Relaxed structures from a DFT study of an N vacancy near the interface of SiO2 on Si3N4

They can include metastable forms and reference structures, such as a clean host or a free molecule. Learned potentials proposed many of the starting structures, and made any amorphous part.

A periodic cell (H11N80O75Si97, charge -1), relaxed in HSE06:
263
Lattice="11.3 0 0 0 11.3 0 0.0291 0.0511 25.4063" pbc="T T T"
O 6.323 10.144 0.118
Si 6.883 8.622 0.226
N 1.815 6.485 0.344
Si 3.233 9.738 0.295
O 10.506 10.584 0.335
O 9 5.937 0.361
N 10.739 7.873 0.428
Si 9.666 2.257 0.704
O 5.007 5.926 0.79
N 4.212 8.376 0.793
O 11.116 2.956 0.943
N 1.698 9.275 0.876
Si 1.18 2.026 1.061
Si 6.143 4.807 1.089
N 3.806 11.15 1.072
N 8.332 3.104 1.29
Si 3.502 3.839 1.314
Si 5.538 10.914 1.267
Si 10.029 6.624 1.404
N 6.301 1.041 1.6
O 2.588 2.545 1.664
N 5.111 3.518 1.714
N 9.297 0.883 1.846
N 6.65 7.961 1.807
Si 10.648 11.13 1.893
N 11.223 5.511 1.987
Si 1.542 6.14 1.963
Si 7.803 1.606 2.073
N 0.704 0.884 2.211
N 2.733 4.969 2.319
N 7.137 5.287 2.424
Si 5.058 8.418 2.354
Si 1.337 9.195 2.577
Si 5.546 2.158 2.705
Si 8.066 3.9 2.805
N 5.234 10.056 2.777
Si 7.426 6.93 2.939
N 9.179 7.122 2.881
N 11.018 9.777 2.866
Si 3.786 11.022 2.868
H 10.306 9.062 2.962
N 1.5 7.543 3.074
N 7.097 2.552 3.398
Si 11.009 4.611 3.442
H 3.659 6.872 3.439
N 2.42 10.184 3.502
N 4.341 1.261 3.603
N 0.908 3.418 3.717
N 9.526 3.838 3.728
N 4.432 7.48 3.656
Si 0.742 1.69 3.83
Si 2.409 4.232 3.828
H 9.76 1.822 4.149
N 10.527 1.267 4.49
Si 9.694 6.718 4.513
N 11.192 5.983 4.62
N 6.856 7.385 4.553
N 2.435 5.646 4.72
Si 1.374 6.903 4.721
N 2.008 1.138 4.873
N 3.482 3.522 4.946
Si 3.563 1.863 5.074
N 8.473 5.558 5.071
Si 5.27 7.208 5.13
Si 1.938 10.715 5.098
H 7.482 2.456 5.166
Si 9.074 4.032 5.456
N 0.418 10.424 5.745
Si 10.388 0.306 5.847
N 9.313 7.774 5.822
N 8.121 2.71 5.926
Si 3.342 4.967 5.942
Si 7.827 6.85 5.889
N 4.882 5.68 5.989
H 5.585 10.719 6.099
N 1.897 7.653 6.208
N 3.084 10.127 6.243
N 9.017 10.676 6.275
H 10.849 5.037 6.428
N 5.096 8.293 6.498
N 4.209 1.524 6.635
N 10.174 4.331 6.688
Si 3.385 8.5 6.787
Si 4.381 11.106 6.832
Si 9.385 9.079 6.883
N 7.028 6.534 7.341
N 10.84 0.838 7.378
N 2.363 5.087 7.383
Si 5.815 5.256 7.388
Si 7.485 2.475 7.497
N 6.066 3.534 7.527
Si 0.479 10.666 7.479
Si 1.884 6.724 7.734
N 7.754 9.141 7.687
Si 8.051 10.879 7.723
N 6.848 0.829 7.78
Si 6.377 8.123 7.773
N 10.839 9.276 7.94
Si 4.693 2.538 8.04
N 0.597 3.155 8.285
Si 10.261 3.78 8.276
N 3.22 7.635 8.29
N 1.687 0.254 8.408
N 8.898 2.723 8.506
N 4.356 10.766 8.519
Si 0.51 1.504 8.587
Si 1.999 3.987 8.667
N 4.933 5.475 8.831
N 3.252 2.907 8.948
N 0.616 6.901 8.898
Si 5.733 0.367 9.107
N 8.877 11.172 9.194
N 5.681 8.06 9.347
Si 0.303 8.556 9.277
Si 4.343 6.967 9.411
Si 2.83 10.806 9.472
N 5.301 1.91 9.577
H 5.35 4.931 9.578
N 10.236 4.856 9.613
Si 9.319 1.498 9.652
N 1.763 9.457 9.853
N 10.958 1.399 10.066
N 1.762 4.847 10.142
H 9.422 4.795 10.205
Si 0.282 5.728 10.198
N 6.459 10.602 10.178
Si 3.816 2.193 10.464
Si 5.808 9.111 10.656
Si 8.001 11.138 10.655
N 10.88 8.674 10.824
N 3.447 0.482 10.88
N 8.259 1.538 10.985
N 3.889 6.537 11.022
H 8.796 7.019 11.045
Si 2.977 5.038 11.318
Si 1.085 9.321 11.433
N 4.286 9.248 11.481
Si 0.478 1.327 11.623
N 3.719 3.477 11.672
Si 9.975 7.548 11.749
N 11.201 6.277 11.827
O 6.806 8.698 11.884
Si 3.711 7.791 12.231
N 0.783 10.785 12.184
Si 4.111 10.818 12.211
N 8.422 10.724 12.27
N 1.998 8.113 12.395
Si 8.752 1.145 12.572
O 2.285 5.472 12.739
N 10.359 1.642 12.752
Si 1.19 6.666 12.912
Si 7.059 9.951 12.924
N 5.703 11.083 12.877
O 5.365 4.866 13.028
Si 4.339 3.613 13.312
N 9.564 8.185 13.292
H 10.13 9.002 13.507
O 3.121 10.81 13.525
O 7.655 1.559 13.723
O 5.119 2.269 13.682
N 4.672 7.385 13.721
Si 1.48 10.787 13.707
O 7.392 6.767 13.829
Si 6.123 1.065 13.942
Si 5.883 6.12 13.915
Si 11.196 1.951 14.161
O 0.835 3.26 14.348
Si 8.297 8.004 14.428
O 0.897 0.724 14.542
O 0.908 6.899 14.509
O 3.347 3.811 14.621
N 7.283 9.424 14.556
O 1.004 9.537 14.624
Si 4.559 8.265 15.244
O 10.064 2.058 15.297
O 6.061 5.31 15.32
O 5.942 0.375 15.408
Si 1.425 8.187 15.373
Si 2.009 3.387 15.458
O 3.01 8.209 15.647
Si 6.012 10.049 15.649
O 8.951 7.85 15.911
O 2.246 1.979 16.287
O 5.42 7.455 16.414
O 1.397 4.472 16.549
Si 6.176 6.058 16.733
O 10.327 5.854 16.834
Si 10.121 1.982 16.878
O 0.817 8.233 16.872
Si 9.145 6.889 17.197
O 8.649 1.497 17.271
O 6.118 9.995 17.302
Si 1.593 0.946 17.395
O 11.288 1.001 17.389
Si 0.035 4.733 17.422
O 7.669 6.217 17.352
O 10.432 3.409 17.538
O 1.897 10.621 17.452
O 5.375 5.126 17.741
Si 1.183 9.277 18.066
O 4.64 2.776 18.361
Si 7.884 1.804 18.636
O 7.215 3.277 18.616
O 9.538 7.611 18.613
Si 5.731 3.918 18.725
O 11.06 9.723 18.711
Si 5.778 10.777 18.673
O 4.311 0.146 18.807
O 6.735 0.739 18.845
O 2.215 1.572 18.759
O 0.394 5.153 18.931
Si 3.78 1.643 19.135
O 2.06 8.445 19.184
Si 9.922 8.907 19.518
O 8.968 1.549 19.797
O 8.529 9.673 19.792
O 5.992 9.846 19.994
O 5.667 4.631 20.169
O 3.803 6.604 20.193
Si 0.667 5.009 20.504
Si 2.468 7.506 20.457
O 3.885 2.156 20.663
O 1.786 3.852 20.691
O 1.281 6.471 20.91
Si 7.342 9.867 20.89
O 10.559 8.78 21.025
Si 4.792 5.643 21.066
Si 8.922 1.004 21.313
O 10.618 4.567 21.343
Si 3.08 3.286 21.482
O 10.207 0.083 21.641
O 7.63 11.33 21.58
O 2.855 8.476 21.707
O 3.924 4.591 21.95
O 5.771 6.544 21.96
O 7.28 8.698 22.011
O 8.933 2.412 22.121
Si 10.815 9.969 22.127
O 1.095 10.269 22.355
Si 10.028 3.555 22.501
O 2.63 2.488 22.787
Si 6.806 7.389 22.86
O 11.276 2.685 23.016
Si 2.173 9.224 22.954
O 8.075 6.455 23.257
O 10.138 9.459 23.497
Si 1.399 2.949 23.688
O 9.346 4.333 23.745
O 1.442 4.626 23.768
O 1.279 8.159 23.793
O 3.684 6.548 24.004
O 3.211 9.845 24.049
Si 8.33 5.371 24.447
N 6.121 7.778 24.381
Si 2.548 5.508 24.581
H 9.575 1.81 24.745
O 1.521 1.887 24.906
O 6.926 4.765 25.025
Si 4.716 7.165 25.129
Si 9.973 9.268 25.087
O 3.368 4.24 25.171
O 8.455 8.88 25.338
Si 1.093 8.001 25.384

A periodic cell (H22N161O150Si194, charge +1), relaxed in HSE06:
527
Lattice="11.3 11.3 0 -11.3 11.3 0 0.0291 0.0511 25.4063" pbc="T T T"
O -4.988 10.15 0.132
O 6.31 10.141 0.133
Si -4.423 8.63 0.23
Si 6.872 8.62 0.233
N 1.8 6.483 0.345
Si -8.082 9.736 0.302
Si 3.229 9.736 0.309
O -0.803 10.591 0.337
O 10.503 10.579 0.322
O -2.3 5.927 0.371
N -0.574 7.883 0.433
O -2.288 17.195 0.367
N 1.809 17.783 0.354
N -0.574 19.165 0.437
Si -1.647 2.263 0.696
Si -1.656 13.551 0.707
O 4.998 5.92 0.794
N -7.097 8.378 0.803
N 4.2 8.369 0.805
O 5.003 17.231 0.795
N 1.688 9.28 0.882
N 1.685 20.568 0.884
O -0.199 2.958 0.956
O -0.211 14.255 0.957
Si 1.167 2.028 1.065
N -7.516 11.15 1.085
N 3.794 11.149 1.089
Si 1.162 13.336 1.069
Si -5.168 16.096 1.08
Si 6.135 16.111 1.093
N -2.978 3.106 1.299
Si 3.488 3.837 1.326
Si -5.784 10.913 1.275
Si 5.527 10.912 1.28
N -2.997 14.39 1.288
Si 3.492 15.142 1.326
Si -1.284 6.635 1.41
Si -1.277 17.909 1.405
N -5.025 12.339 1.62
N 6.289 12.338 1.616
O -8.733 13.849 1.688
O 2.567 13.855 1.682
N -6.205 14.815 1.725
N 5.101 14.821 1.726
N -4.661 7.972 1.82
N 6.637 7.959 1.819
N 9.282 12.178 1.824
Si -0.667 11.13 1.893
Si 10.633 11.128 1.877
N -2.02 12.179 1.863
N -0.091 5.524 2.003
Si 1.531 6.141 1.963
N -0.078 16.809 1.998
Si 1.539 17.443 1.973
Si -3.519 12.896 2.079
Si 7.795 12.904 2.074
N 0.694 0.879 2.21
N 0.681 12.195 2.229
N 2.721 4.971 2.333
N 2.735 16.278 2.34
N -4.179 5.295 2.44
Si -6.256 8.425 2.364
Si 5.043 8.413 2.359
N -4.178 16.575 2.422
Si 1.32 9.202 2.576
Si 1.315 20.494 2.579
Si -5.774 13.458 2.721
Si 5.537 13.46 2.713
Si -3.253 3.903 2.804
N -6.084 10.062 2.793
N 5.218 10.05 2.795
Si -3.253 15.189 2.798
N -2.138 7.137 2.896
H -1.008 9.061 2.944
N -0.298 9.783 2.877
Si -7.533 11.023 2.878
Si 3.773 11.02 2.877
Si -3.893 18.214 2.933
N -2.139 18.386 2.896
H -1.016 20.359 2.949
N -0.306 21.076 2.855
Si -3.893 6.94 2.953
N 1.484 7.551 3.069
N 1.484 18.845 3.093
H 3.65 6.851 3.426
N -4.216 13.847 3.413
N 7.09 13.851 3.408
Si -0.301 15.903 3.44
Si -0.313 4.631 3.454
N -8.9 10.182 3.511
N 2.398 10.191 3.515
H 3.64 18.196 3.472
N -6.984 12.568 3.633
N 4.326 12.564 3.616
N 0.877 3.427 3.736
N -1.801 3.872 3.745
N -6.883 7.5 3.686
N 4.41 7.471 3.66
N 0.901 14.723 3.736
N -1.786 15.123 3.718
Si 0.72 1.693 3.817
Si 2.382 4.236 3.837
Si 0.722 13 3.839
Si 2.401 15.541 3.841
H -1.552 1.901 4.121
H -1.58 13.041 4.095
N -0.821 1.282 4.434
Si -1.63 6.752 4.53
N -0.792 12.589 4.529
Si -1.631 17.975 4.522
N -0.135 6.011 4.642
N 6.836 7.33 4.564
N -4.462 7.415 4.58
N -0.122 17.27 4.638
N 2.412 5.664 4.719
Si 1.349 6.921 4.706
N 2.42 16.951 4.747
Si 1.352 18.203 4.733
N -9.334 12.434 4.897
N 1.984 12.452 4.899
N 3.425 3.52 4.992
N 3.474 14.83 4.966
N -2.848 5.598 5.109
Si 5.245 7.182 5.125
Si -9.393 10.709 5.093
Si 1.914 10.731 5.096
Si -7.774 13.157 5.099
Si 3.549 13.17 5.073
N -2.833 16.8 5.121
Si -6.045 7.233 5.157
H -3.874 13.742 5.187
H 7.487 13.768 5.155
Si -2.233 15.265 5.438
Si -2.249 4.067 5.458
N 0.345 21.699 5.665
N 0.387 10.445 5.764
Si 10.308 11.591 5.75
N -2.026 19.028 5.83
Si -3.497 6.89 5.919
N -2.014 7.823 5.851
Si -0.948 11.63 5.877
N 8.12 14.025 5.924
Si -3.505 18.095 5.898
Si 3.292 4.983 5.951
N 4.848 5.662 6.013
N -3.235 13.984 5.956
Si 3.338 16.273 5.955
N 4.874 16.995 6.016
H 5.577 10.713 6.109
N 1.855 7.703 6.189
N 8.965 10.633 6.219
N 1.878 18.948 6.239
N -8.239 10.117 6.252
N 3.062 10.156 6.257
N -2.334 10.728 6.349
H -0.363 16.181 6.315
H -0.49 5.086 6.432
H -5.757 10.673 6.445
N 5.065 8.281 6.489
N -6.222 8.289 6.569
N 4.209 12.836 6.643
N -1.047 15.495 6.615
N -1.153 4.37 6.697
N -7.139 12.822 6.686
Si -7.938 8.499 6.816
Si 3.358 8.521 6.76
Si 4.374 11.12 6.83
Si -1.965 9.115 6.921
Si -1.981 20.343 6.852
Si -7.041 11.119 6.976
N -0.58 0.835 7.301
N 2.258 5.169 7.359
N -4.278 6.575 7.393
N -0.473 12.138 7.427
N 2.345 16.383 7.409
Si -5.528 16.556 7.417
Si 5.82 16.584 7.401
N -4.306 17.823 7.363
Si 0.352 21.926 7.372
Si 0.475 10.661 7.475
Si -3.861 13.783 7.53
Si 7.494 13.788 7.489
N 6.081 14.857 7.539
N -5.263 14.829 7.635
Si 1.821 6.796 7.716
N 7.712 9.138 7.681
Si 8.034 10.867 7.678
Si 6.339 8.12 7.759
N -3.579 9.177 7.771
Si -3.311 10.909 7.792
N 6.861 12.138 7.763
Si 1.871 18.027 7.758
Si -4.956 8.147 7.859
N -4.515 12.168 7.939
N -0.532 20.554 7.929
N -0.494 9.318 7.985
Si 4.716 13.852 8.025
Si -6.66 13.844 8.083
N -9.691 11.506 8.151
Si -1.02 15.072 8.232
N 0.555 3.158 8.286
Si -1.07 3.81 8.271
N 3.166 7.691 8.284
N 3.198 18.941 8.338
Si 0.504 1.49 8.408
N 1.701 11.54 8.411
N 0.599 14.42 8.387
N -2.388 2.717 8.509
N 4.373 10.791 8.53
N -2.395 14.038 8.494
Si 1.928 4.07 8.621
Si 0.548 12.773 8.578
N -7.116 10.836 8.704
Si 2.014 15.283 8.685
N 4.875 5.514 8.837
N 0.58 6.957 8.933
N -8.075 14.38 8.87
N 4.952 16.806 8.852
N 0.614 18.223 8.94
N 3.283 14.218 8.962
Si 5.769 11.679 9.088
N 8.88 11.143 9.154
Si -5.684 11.677 9.232
N 5.639 8.094 9.341
Si 0.278 8.602 9.303
N -2.45 11.218 9.262
Si 0.244 19.874 9.28
Si 4.293 7.01 9.391
Si -8.737 10.966 9.443
Si 4.335 18.279 9.446
N -5.663 8.132 9.479
Si 2.868 10.829 9.471
N -1.091 4.873 9.624
Si 9.38 12.746 9.575
Si -2.006 12.846 9.636
N 5.354 13.224 9.568
N -1.062 16.137 9.568
H -6.045 16.264 9.597
H 5.392 16.282 9.6
N -6.251 13.163 9.708
N 1.778 9.496 9.881
H -1.973 16.361 9.939
N 1.68 20.829 9.861
N -0.243 1.266 9.97
N 1.7 4.862 10.146
N -0.306 12.616 10.129
H -1.936 4.851 10.174
Si 0.241 5.763 10.208
N 6.477 10.627 10.188
N 1.734 16.109 10.169
Si 0.266 17.017 10.192
N -4.894 10.659 10.312
Si 3.896 13.511 10.45
Si -7.79 13.601 10.413
Si 8.041 11.126 10.639
Si 5.816 9.13 10.651
Si -3.347 11.232 10.705
N -8.931 12.285 10.682
N -0.401 8.749 10.886
Si -5.463 9.137 10.854
N 3.423 11.838 10.89
N -0.414 19.946 10.868
N 3.839 6.575 11.005
N 8.406 12.815 10.963
N -3.029 12.958 11.002
N 3.889 17.758 11.036
H -2.52 18.313 11.009
H -2.499 7.106 11.071
Si 2.929 5.078 11.312
Si 2.954 16.285 11.336
Si 0.583 0.828 11.379
Si 1.158 9.264 11.438
N 4.305 9.29 11.521
Si 1.149 20.481 11.453
Si -0.088 12.006 11.64
N 3.712 14.732 11.707
N -7.694 14.807 11.687
N -0.107 6.326 11.843
Si -1.32 7.596 11.792
N -0.148 17.526 11.825
Si -1.354 18.814 11.756
O 6.821 8.708 11.87
N -6.862 9.147 11.917
O -4.277 8.793 11.95
Si 3.727 7.803 12.231
Si 4.196 10.887 12.215
Si -7.559 7.605 12.312
N -10.409 10.64 12.267
N 8.498 10.695 12.251
N 0.843 10.766 12.251
N -2.725 10.877 12.294
N 2.014 8.134 12.428
N 2.017 19.279 12.385
Si 8.95 12.399 12.506
N -0.63 1.503 12.612
Si -2.569 12.606 12.59
O 2.254 5.483 12.743
N -0.888 12.939 12.796
O 2.237 16.686 12.753
Si 1.186 6.675 12.937
Si 7.107 9.945 12.921
N 5.799 11.135 12.864
Si 1.138 17.875 12.917
Si -3.963 9.985 13.047
O 5.555 16.031 12.983
O -5.907 16.141 12.989
N -5.33 11.087 13.066
Si -6.776 10.208 13.327
Si -6.941 14.896 13.276
Si 4.435 14.875 13.318
N -1.775 19.46 13.288
N -1.706 8.195 13.354
O 3.156 11.003 13.477
O -8.122 11.079 13.53
H -1.248 20.307 13.467
O 7.859 12.889 13.636
O -6.121 13.567 13.643
N 4.574 7.307 13.723
H -1.017 8.85 13.709
O 5.235 13.55 13.69
N -6.686 7.039 13.761
Si -9.682 10.703 13.803
Si 1.594 10.793 13.815
O -3.549 13.075 13.769
O -3.95 18.058 13.779
Si -5.322 5.972 13.936
Si 5.853 6.107 13.893
O -3.889 6.786 13.895
Si 6.316 12.407 13.912
Si -5.044 12.47 14.036
Si -0.003 1.815 14.148
O 1.029 3.05 14.226
Si -0.048 13.266 14.235
O 1.029 14.452 14.178
Si -3.035 19.259 14.433
O 0.981 6.91 14.535
Si -2.939 7.975 14.532
O 0.799 18.128 14.493
O 3.424 3.792 14.621
N 7.266 9.393 14.557
O -10.451 11.824 14.633
O 0.817 11.948 14.582
O 3.444 15.109 14.63
N -3.808 9.47 14.676
O 1.289 9.505 14.702
O 1.431 20.673 14.663
N -6.53 9.52 14.91
O -1.187 2.042 15.198
O -5.118 5.172 15.337
Si -6.851 7.892 15.253
Si 4.154 8.04 15.263
O 4.653 9.589 15.314
O -1.138 13.559 15.345
O -5.287 16.669 15.324
Si 2.104 3.283 15.433
Si 1.773 8.094 15.369
O 6.229 11.764 15.401
Si 2.075 14.674 15.427
O -5.098 11.824 15.527
Si 1.463 19.275 15.452
Si -5.117 10.176 15.669
Si 6.135 10.161 15.684
O 2.983 18.889 15.826
O -2.37 19.08 15.897
O -2.242 7.8 15.976
O 2.275 13.255 16.239
O -5.73 7.396 16.338
O -8.973 13.175 16.253
O 1.292 15.718 16.447
O 1.429 4.365 16.47
O 5.028 7.353 16.485
Si -5.014 5.978 16.73
Si -1.159 1.963 16.805
O -0.843 5.841 16.829
Si 6.005 6.071 16.767
O 1.25 8.145 16.895
Si -1.133 13.289 16.932
O -1.121 17.049 16.889
O 0.757 19.494 16.878
Si -2.056 6.814 17.245
O -2.61 12.766 17.22
O 8.67 12.799 17.213
Si -2.258 18.159 17.229
O 0.017 0.992 17.311
O -3.527 6.126 17.347
O -5.204 9.937 17.274
O 6.233 9.995 17.304
O 0.037 12.266 17.331
Si 0.109 4.669 17.399
O -9.415 10.557 17.447
Si -9.68 12.183 17.382
Si 1.646 12.237 17.394
Si -0.003 16.01 17.446
O -3.809 17.648 17.375
O -0.861 3.392 17.452
O 1.967 10.623 17.466
O -0.829 14.653 17.702
O -5.999 16.32 17.719
O 5.427 16.43 17.754
Si 1.33 9.244 18.094
Si 1.156 20.531 18.082
O -6.644 13.992 18.395
O 4.68 14.087 18.367
O -0.168 9.589 18.614
Si -3.401 13.056 18.587
Si 7.931 13.102 18.606
O -4.077 14.527 18.557
O 7.262 14.578 18.608
O -1.807 18.886 18.617
O -1.687 7.506 18.671
Si -5.51 10.722 18.669
Si 5.822 10.785 18.67
O -9.074 12.815 18.744
O 2.257 12.9 18.731
Si -5.564 15.152 18.724
Si 5.779 15.217 18.746
O -0.267 20.989 18.706
O -6.978 11.374 18.836
O 4.351 11.458 18.759
O -4.541 11.978 18.764
O 6.771 12.051 18.82
O 0.492 5.042 18.906
O 0.469 16.495 18.898
Si 3.822 12.948 19.132
Si -7.517 12.87 19.166
O 2.047 19.706 19.181
O 2.175 8.484 19.265
Si -1.297 8.846 19.516
Si -1.404 20.18 19.529
O -2.313 12.801 19.741
O -2.698 9.61 19.768
O 8.514 9.659 19.793
O 9.019 12.822 19.755
O -5.242 9.78 19.96
O 5.992 9.86 19.993
O -5.576 15.9 20.149
O 3.855 6.563 20.22
O 5.704 15.932 20.182
O 3.815 17.892 20.196
Si 0.72 4.97 20.499
Si 2.535 7.477 20.501
Si 0.692 16.302 20.489
Si 2.477 18.787 20.469
O 1.837 3.821 20.718
O -7.418 13.376 20.692
O 3.901 13.438 20.665
O 1.806 15.138 20.666
O 1.317 6.447 20.871
Si -3.894 9.817 20.864
Si 7.338 9.873 20.901
O 1.294 17.755 20.928
O -0.649 8.782 21.013
O -0.756 20.055 21.026
Si 4.851 5.594 21.077
Si 4.806 16.935 21.076
O -0.645 4.558 21.323
Si -2.342 12.282 21.27
Si 8.943 12.302 21.286
O -0.67 15.849 21.299
Si 3.12 3.238 21.511
O -3.623 11.292 21.529
Si 3.088 14.572 21.48
O 7.636 11.347 21.557
O -1.045 11.378 21.602
O 10.21 11.364 21.63
O 2.858 19.77 21.71
O 2.904 8.426 21.768
O 3.937 15.874 21.945
O 3.999 4.527 21.954
O -5.527 6.544 21.973
O 5.821 6.501 21.97
O -3.979 8.672 22.002
O 7.263 8.709 22.022
O -2.347 2.419 22.074
Si -0.437 9.975 22.123
O -2.348 13.697 22.059
Si -0.493 21.248 22.127
O 1.142 10.269 22.352
O 1.086 21.548 22.35
Si -1.256 3.556 22.485
Si -1.272 14.849 22.468
O -8.647 13.769 22.824
O 2.621 13.782 22.783
Si -4.486 7.384 22.869
Si 6.815 7.39 22.874
O -0.015 2.68 23.007
Si -9.132 9.212 22.959
Si 2.199 9.214 22.974
O -0.029 13.991 23.012
O -3.221 6.451 23.271
O -3.2 17.786 23.284
O -1.144 9.478 23.486
O -1.178 20.741 23.495
Si 1.403 2.944 23.691
O -1.95 4.329 23.731
Si 1.394 14.253 23.686
O -1.981 15.621 23.702
O 1.446 4.623 23.756
O 1.274 8.168 23.803
O 1.444 15.929 23.764
O 1.272 19.448 23.797
O 3.677 6.539 24.009
O 3.678 17.849 24.011
O -8.102 9.84 24.057
O 3.226 9.844 24.068
N -5.182 7.784 24.385
N 6.112 7.776 24.388
Si -2.969 16.663 24.441
Si -2.966 5.359 24.451
Si 2.538 5.505 24.584
Si 2.542 16.81 24.586
H -1.737 1.83 24.732
H -1.738 13.098 24.749
O 1.508 1.888 24.915
O 1.508 13.202 24.915
O -4.373 4.761 25.036
O -4.379 16.066 25.02
Si -6.589 7.17 25.132
Si 4.707 7.16 25.132
Si -1.334 9.278 25.076
Si -1.339 20.56 25.086
O 3.349 4.237 25.186
O 3.358 15.543 25.186
O -2.853 8.891 25.324
Si 1.081 8.004 25.391
O 8.445 8.876 25.356
Si 1.08 19.294 25.388
